Relaxed surfaces of MgCdTe2 (R3m)

Miller indices refer to the conventional cell with roughly a = 4.6 Å, c = 22.6 Å. A slab's termination, or an adsorbate's site, needn't be the most stable one. Unless it was free, the lattice is the bulk crystal's, which may come from another functional.

A (01-18) slab (7 Cd, 7 Mg and 14 Te atoms), relaxed in r2SCAN with the first 12 atoms held:
28
Lattice="4.6082 0 0 0 13.0221 0 0 0 28.2357" pbc="T T F"
Cd 2.304 3.208 11.81
Te 0 4.861 11.846
Mg 2.304 9.737 11.835
Te 0 11.332 11.79
Te 2.304 1.599 14.146
Mg 0 6.475 14.135
Te 2.304 8.071 14.09
Cd 0 12.968 14.11
Mg 2.304 3.214 16.435
Te 0 4.809 16.39
Cd 2.304 9.707 16.41
Te 0 11.36 16.446
Te 0 4.914 7.036
Te 0 11.553 7.048
Mg 2.304 3.655 7.779
Cd 2.304 10.219 7.805
Cd 0 6.402 9.414
Te 2.304 1.529 9.523
Mg 0 12.945 9.456
Te 2.304 8.08 9.58
Te 2.304 1.518 18.654
Te 2.304 8.043 18.717
Cd 0 6.364 18.806
Mg 0 12.934 18.806
Cd 2.304 3.632 20.464
Mg 2.304 10.17 20.456
Te 0 11.454 21.14
Te 0 4.951 21.25

A (11-20) slab (7 Cd, 7 Mg and 14 Te atoms), relaxed in r2SCAN:
28
Lattice="7.9624 0 0 -2.6669 7.5228 0 0 0 28.2045" pbc="T T F"
Te 2.599 6.62 6.95
Te -0.112 2.836 7.044
Mg 7.634 0.208 7.759
Cd 2.298 3.988 7.751
Mg -1.261 3.706 9.411
Cd 1.397 7.441 9.355
Te 4.062 2.763 9.521
Te -1.3 6.511 9.543
Te -0.005 2.762 11.774
Cd 2.679 3.707 11.822
Te 2.713 6.551 11.757
Mg -2.596 7.477 11.836
Te 4.061 2.774 14.102
Mg -1.258 3.704 14.102
Te -1.301 6.506 14.102
Cd 1.38 7.457 14.102
Te -0.005 2.762 16.431
Cd 2.679 3.707 16.382
Te 2.713 6.551 16.447
Mg -2.596 7.477 16.369
Te 4.062 2.763 18.683
Te -1.3 6.511 18.661
Mg -1.261 3.706 18.794
Cd 1.397 7.441 18.849
Mg 7.634 0.208 20.445
Cd 2.298 3.988 20.453
Te -0.112 2.836 21.16
Te 2.599 6.62 21.255

A (10-14) slab (10 Cd, 10 Mg and 20 Te atoms), relaxed in r2SCAN with the first 20 atoms held:
40
Lattice="9.1997 0 0 0 9.2163 0 0 0 30.6755" pbc="T T F"
Te 0.022 2.304 12.066
Te 4.566 2.304 12.105
Te 0.022 6.912 12.066
Te 4.566 6.912 12.105
Mg 4.615 0 13.701
Cd 9.19 0 13.719
Mg 4.615 4.608 13.701
Cd 9.19 4.608 13.719
Te 2.33 0 15.321
Te 2.33 4.608 15.321
Te 6.874 0 15.361
Te 6.874 4.608 15.361
Cd 2.299 2.304 16.974
Mg 6.924 2.304 16.957
Cd 2.299 6.912 16.974
Mg 6.924 6.912 16.957
Te 4.639 2.304 18.577
Te 9.182 2.304 18.617
Te 4.639 6.912 18.577
Te 9.182 6.912 18.617
Cd 4.615 4.607 8.559
Te 6.758 -0.001 8.742
Te 7.237 4.607 8.717
Te 2.005 4.608 8.818
Te 2.396 0 8.875
Mg 9.151 0.003 9.915
Mg 2.367 2.303 10.402
Cd 6.797 2.306 10.365
Mg 2.367 6.913 10.402
Cd 6.797 6.907 10.363
Mg 0.011 4.67 20.273
Cd 4.632 4.703 20.325
Cd 4.631 9.122 20.324
Mg 0.01 9.155 20.271
Mg 2.393 2.305 20.726
Te 6.953 0.316 21.932
Te 6.954 4.293 21.934
Te 2.276 4.709 21.861
Te 2.276 9.115 21.859
Cd 6.964 6.913 22.117

A (01-15) slab (5 Cd, 5 Mg and 10 Te atoms), relaxed in r2SCAN with the first 8 atoms held:
20
Lattice="4.6082 0 0 2.3041 10.028 0 0 0 28.1845" pbc="T T F"
Te 2.304 5.716 11.624
Mg 4.608 4.173 12.035
Te 4.608 9.458 13.163
Cd 2.304 7.841 13.507
Te 4.608 3.069 14.611
Mg 2.304 1.526 15.021
Te 2.304 6.811 16.15
Cd 4.608 5.194 16.494
Te 2.304 4.753 7.06
Cd 4.608 3.693 8.106
Te 4.608 8.34 8.462
Mg 2.304 6.877 8.897
Cd 2.304 0.305 10.305
Te 4.608 1.989 10.346
Te 2.304 0.334 17.595
Mg 2.304 8.825 18.068
Cd 2.304 2.706 18.901
Te 4.608 4.176 19.327
Mg 4.608 6.738 20.352
Te 2.304 8.089 20.766
